Relaxed structures: amorphous Sn44In39Zn17 oxide

A learned potential made each cell by melting and quenching, and DFT then relaxed it at 0 K.

A cell of the glass, with its volume free (In16O65Sn17Zn7), relaxed in r2SCAN+rVV10:
105
Lattice="11.0606 0 0 0 11.0606 0 0 0 11.0606" pbc="T T T"
Sn 3.425 9.701 0.094
O 8.444 7.812 0.3
O 4.434 0.219 0.549
Sn 0.844 0.595 0.495
O 6.605 9.859 0.504
O 6.029 2.313 0.642
O 3.284 2.761 0.675
O 0.6 4.758 0.661
O 5.483 4.933 0.684
O 8.83 5.116 1.006
In 10.306 8.608 1.153
In 7.658 3.373 1.362
O 2.882 5.839 1.509
O 4.279 8.464 1.527
O 2.147 10.505 1.527
In 1.967 3.77 1.832
Sn 4.774 6.375 1.849
O 0.602 2.03 1.88
In 4.416 1.557 2.079
O 1.177 8.005 2.077
O 6.509 7.308 2.184
Sn 6.074 9.325 2.343
O 8.398 1.724 2.53
In 8.238 6.291 2.688
O 10.833 10.357 2.756
O 9.635 7.808 2.944
O 5.686 0.262 3.041
O 7.14 4.463 3.13
O 7.877 9.96 3.175
Zn 1.661 6.491 3.269
Sn 1.65 9.604 3.325
In 10.279 1.788 3.429
O 1.568 4.559 3.615
O 3.775 2.636 3.682
O 4.454 5.891 3.793
Sn 7.402 0.704 4.031
Sn 9.543 9.417 4.15
O 5.466 8.898 4.222
O 9.732 3.739 4.343
O 2.833 10.926 4.273
O 2.486 8.012 4.534
Zn 4.478 4.181 4.699
O 8.443 6.174 4.794
O 9.386 0.354 4.851
O 0.589 2.089 5.036
O 0.455 6.287 5.038
Sn 7.8 4.272 5.06
O 7.396 2.329 5.184
Sn 0.42 4.241 5.184
O 0.306 9.486 5.164
Zn 4.51 10.471 5.198
In 2.642 1.747 5.32
In 4.551 7.325 5.271
O 6.429 0.019 5.717
O 8.6 8.834 5.836
O 2.987 3.814 5.961
Zn 6.652 9.159 6.032
O 5.928 4.243 6.127
Sn 1.075 7.849 6.06
In 10.715 0.469 6.489
O 6.558 7.116 6.519
Sn 8.649 6.979 6.649
O 4.601 9.028 6.613
O 4.147 1.09 6.697
In 6.028 1.97 6.752
O 8.572 4.814 6.972
O 3.69 6.478 7.1
O 1.581 0.923 7.216
O 0.695 4.258 7.157
O 10.597 7.34 7.328
O 1.914 8.742 7.625
O 9.835 2.085 7.836
Sn 2.858 4.582 7.791
In 6.021 5.829 8.071
O 10.316 10.371 8.15
Zn 0.638 2.532 8.33
Zn 0.12 5.775 8.272
Sn 3.818 8.285 8.306
O 7.097 2.217 8.423
Sn 3.167 0.876 8.544
Sn 8.514 3.535 8.612
O 8.291 7.333 8.67
O 2.477 2.85 8.834
O 4.564 4.596 8.902
O 1.881 5.787 9.042
In 0.509 9.134 9.195
O 4.245 10.14 9.161
O 7.58 10.668 9.244
O 5.453 7.57 9.273
O 4.772 1.79 9.366
O 10.002 4.771 9.413
In 9.367 0.661 9.497
O 7.316 4.957 9.53
In 7.156 8.721 9.894
O 1.968 10.903 9.985
O 2.601 8.181 10.142
O 0.115 1.831 10.18
Sn 8.842 6.177 10.314
In 6.147 0.576 10.392
O 10.912 7.468 10.405
Sn 4.74 3.481 10.543
O 8.715 2.587 10.576
Zn 10.472 3.496 11.022
In 1.621 6.44 11.014
O 10.509 10.295 10.957

A cell of the glass, with its volume free (In14O60Sn16Zn7), relaxed in r2SCAN+rVV10:
97
Lattice="10.6979 0 0 0 10.6979 0 0 0 10.6979" pbc="T T T"
O 1.514 7.518 0.232
Sn 0.084 6.109 0.293
O 1.548 10.366 0.277
O 3.984 3.184 0.39
O 4.241 6.481 0.361
O 7.437 6.636 0.628
Zn 3.033 4.855 0.779
In 5.851 2.48 1.024
In 3.494 10.487 1.139
O 9.963 1.823 1.181
O 9.584 9.749 1.187
Zn 7.795 4.875 1.324
O 9.79 4.685 1.499
O 6.587 8.87 1.545
O 7.484 0.921 1.57
Zn 5.202 7.492 1.648
Sn 8.555 8.053 1.734
Sn 0.407 0.28 1.874
O 2.307 1.249 2.111
O 2.214 5.709 2.336
O 10.409 7.06 2.307
O 3.68 8.762 2.279
O 4.935 0.894 2.353
O 7.195 3.412 2.381
In 1.785 7.79 2.372
Sn 8.645 2.108 3.001
Sn 6.703 10.27 2.955
O 8.113 6.08 3.069
O 5.044 6.248 3.248
O 1.147 9.611 3.17
Sn 10.084 5.323 3.54
O 8.286 8.954 3.542
O 10.08 0.728 3.614
Sn 3.524 1.756 3.63
O 3.969 3.648 3.871
Sn 3.204 5.538 4.039
O 7.326 1.089 4.148
O 9.794 3.39 4.106
Sn 6.63 5.695 4.319
Zn 3.789 8.938 4.254
O 2.541 7.415 4.536
O 5.534 9.652 4.47
O 1.787 1.66 4.606
O 1.223 4.846 4.706
Sn 0.699 10.541 4.953
O 6.7 4.034 5.262
O 9.452 6.171 5.305
O 4.55 1.444 5.442
In 8.7 8.264 5.504
O 6.786 7.246 5.575
O 2.582 9.911 5.562
Sn 0.811 3.042 5.67
In 6.445 0.31 5.886
O 4.183 5.552 5.863
In 4.854 3.493 6.002
O 0.006 8.923 5.97
Zn 1.829 8.163 6.379
O 8.217 10.065 6.449
O 0.284 1.123 6.504
Zn 3.587 0.279 6.752
O 2.512 3.415 6.814
In 5.332 7.519 6.934
O 10.185 3.583 7.036
O 7.236 1.817 7.145
Sn 9.624 5.45 7.219
In 2.498 5.488 7.234
O 5.254 9.785 7.293
In 9.137 1.017 7.414
O 0.696 6.497 7.53
O 3.379 7.49 7.537
O 8.801 7.359 7.682
O 7.7 4.944 7.908
O 5.108 3.432 8.063
O 1.641 9.099 8.416
In 10.351 8.488 8.492
O 3.356 0.848 8.554
Sn 7.011 3.117 8.653
O 5.969 6.978 8.832
O 10.105 10.563 8.959
Sn 1.441 0.278 9.072
In 3.215 2.981 9.067
O 3.291 5.147 9.082
Sn 5.696 10.283 9.181
O 1.214 2.212 9.333
O 8.757 2.208 9.351
Sn 7.865 6.559 9.353
O 9.626 5.202 9.485
O 7.497 9.621 9.471
In 3.139 7.642 9.644
Zn 5.143 5.329 9.725
O 6.076 1.426 9.84
O 4.267 9.418 10.223
In 10.387 3.241 10.327
O 9.513 7.629 10.293
O 6.641 4.163 10.378
In 8.568 0.346 10.55
O 1.272 4.559 10.66

A cell of the glass, with its volume free (In16O64Sn17Zn6), relaxed in r2SCAN+rVV10:
103
Lattice="10.9769 0 0 0 10.9769 0 0 0 10.9769" pbc="T T T"
Sn 9.053 6.031 0.064
Zn 3.357 8.256 0.416
O 7.654 10.473 0.359
O 5.207 7.406 0.73
O 9.703 1.243 0.825
O 2.982 3.497 0.905
O 5.418 4.226 0.897
O 10.266 4.641 0.872
Sn 9.147 8.99 0.878
O 7.659 2.863 1.046
Zn 3.894 5.432 1.044
O 10.3 7.298 1.075
O 2.467 6.662 1.468
Sn 4.574 2.455 1.584
O 7.615 5.885 1.553
Sn 7.887 0.972 1.661
Sn 10.688 2.824 1.676
In 1.367 10.717 1.712
O 2.91 9.374 2.087
O 10.455 9.883 2.101
In 0.573 5.989 2.237
O 3.234 1.067 2.411
O 5.907 1.1 2.417
Zn 8.12 4.327 2.51
Sn 6.33 7.245 2.472
O 7.969 8.5 2.5
O 1.093 3.95 2.668
O 0.681 1.359 2.802
O 4.697 5.97 3.029
O 9.424 3.039 3.34
In 4.519 10.554 3.253
In 3.179 7.604 3.36
O 5.065 8.591 3.437
O 8.237 0.436 3.545
O 3.982 3.256 3.555
O 9.826 5.661 3.569
Sn 2.11 2.452 3.693
O 6.757 3.694 3.698
Zn 8.848 7.302 3.95
Zn 9.737 10.111 3.95
O 1.579 6.568 4.117
In 6.759 1.742 4.383
Sn 5.206 4.631 4.443
O 7.033 6.64 4.363
Sn 10.261 4.201 4.828
O 10.187 8.349 4.765
O 5.274 0.39 5.065
O 1.082 3.413 5.13
O 10.736 0.265 5.231
O 2.048 8.997 5.304
O 2.508 1.138 5.39
Sn 0.731 7.446 5.726
O 5.519 3.089 5.886
O 4.806 5.799 6.004
O 7.615 1.616 6.32
O 10.685 5.713 6.324
Sn 1.381 10.62 6.262
In 6.512 7.025 6.378
O 8.465 10.133 6.383
O 9.857 3.079 6.549
O 5.269 8.717 6.465
Sn 9.515 1.013 6.637
In 4.019 1.837 6.647
O 7.612 4.886 6.695
In 6.368 10.436 6.676
O 3.083 3.764 6.881
In 1.105 3.028 7.146
O 2.288 6.798 7.23
Sn 6.892 3.178 7.379
O 0.059 8.964 7.414
O 8.257 7.451 7.469
O 0.481 1.036 7.638
Sn 4.092 5.206 7.831
In 3.713 8.383 7.833
O 5.289 0.8 7.908
In 9.164 5.577 7.854
O 2.596 10.18 7.866
Sn 9.019 9.179 8.145
O 5.161 6.872 8.447
O 9.16 0.422 8.564
O 5.492 3.955 8.641
O 7.068 9.654 8.704
O 2.853 1.959 8.782
O 0.763 4.104 8.855
In 1.276 6.144 9.018
O 7.499 2.322 9.113
O 10.257 6.492 9.343
In 1.092 9.326 9.271
In 3.951 0.383 9.557
Zn 7.317 0.435 9.567
O 3.119 5.133 9.641
O 7.96 4.954 9.724
O 2.284 7.797 9.775
In 10.668 0.887 9.936
O 4.397 9.37 9.858
In 6.137 8.134 9.951
O 10.09 9.534 9.991
Sn 2.242 3.322 10.074
Sn 6.609 3.571 10.428
O 8.091 7.797 10.537
O 1.61 10.848 10.591
O 5.18 1.677 10.767
O 0.727 2.378 10.913

A cell of the glass, with its volume free (In14O60Sn16Zn7), relaxed in r2SCAN+rVV10:
97
Lattice="10.691 0 0 0 10.691 0 0 0 10.691" pbc="T T T"
Sn 0.157 4.486 0.04
O 2.064 3.942 0.051
O 6.912 2.928 0.477
O 9.133 5.382 0.463
O 10.174 2.518 0.592
Zn 5.295 4.349 0.616
O 9.909 8.142 0.57
Zn 3.544 9.873 0.68
Sn 8.136 7.205 0.788
O 7.955 0.474 0.902
O 6.621 5.702 1.115
O 3.834 5.843 1.093
Zn 5.154 7.243 1.444
O 2.57 0.995 1.483
O 4.169 3.112 1.518
O 5.237 0.341 1.699
Sn 0.828 8.884 1.681
O 10.571 10.585 1.689
O 6.806 8.418 1.774
In 8.545 2.408 1.934
Zn 0.836 1.608 1.971
O 0.659 4.596 2.06
In 2.724 4.535 2.381
O 2.741 9.008 2.489
Sn 6.951 10.318 2.534
Sn 3.988 1.609 2.794
O 8.62 6.822 2.772
O 0.817 7.236 2.848
Zn 7.028 4.964 2.902
O 8.766 4.165 3.215
Sn 10.2 5.736 3.189
O 7.445 1.387 3.382
O 10.346 1.891 3.461
O 8.591 9.496 3.466
O 6.087 6.561 3.71
O 2.724 2.835 3.834
O 3.264 5.982 3.864
O 5.824 3.799 3.975
Sn 2.337 7.871 4.105
Sn 7.515 7.913 4.161
O 6.061 9.348 4.21
In 9.728 0.206 4.452
O 4.811 1.065 4.511
O 0.72 9.382 4.575
O 0.326 5.056 4.836
Sn 4.911 5.362 4.848
In 9.842 3.31 4.943
In 6.592 2.085 5.206
O 3.868 8.236 5.369
O 8.933 7.336 5.458
O 8.659 1.888 5.793
O 1.432 7.106 5.771
Sn 4.849 10.027 5.783
In 2.873 2.448 5.971
O 3.089 0.311 6.237
Sn 10.639 8.406 6.2
O 3.951 4.266 6.273
O 6.531 0.235 6.439
O 0.788 3.048 6.359
O 6.116 5.842 6.375
O 9.542 10.065 6.384
O 9.111 4.635 6.621
Sn 0.4 5.137 7.011
O 6.228 2.858 7.122
In 3.069 7.464 7.212
In 8.006 6.454 7.341
O 7.072 8.398 7.311
Zn 8.151 3.086 7.598
Sn 8.023 10.283 7.709
Sn 5.359 4.544 7.799
O 2.143 5.654 7.841
O 10.153 6.986 7.765
O 1.416 8.835 7.821
O 4.316 9.195 7.773
O 2.577 2.151 8.095
In 0.323 2.1 8.173
In 2.694 10.619 8.303
O 8.891 1.416 8.544
O 7.274 4.795 8.546
O 4.582 6.544 8.525
O 10.549 4.049 8.781
Sn 5.781 8.356 9.004
O 9.515 9.477 9.018
O 6.705 10.214 9.245
Sn 0.261 8.07 9.427
O 4.492 3.955 9.518
O 1.011 0.743 9.55
O 7.413 7.306 9.643
In 3.015 5.697 9.839
O 4.129 0.563 9.881
In 3.048 2.277 10.207
O 1.008 6.345 10.226
Zn 7.659 4.502 10.327
In 9.762 0.345 10.431
In 6.153 1.055 10.489
O 1.715 8.987 10.575
O 4.659 8.432 10.658
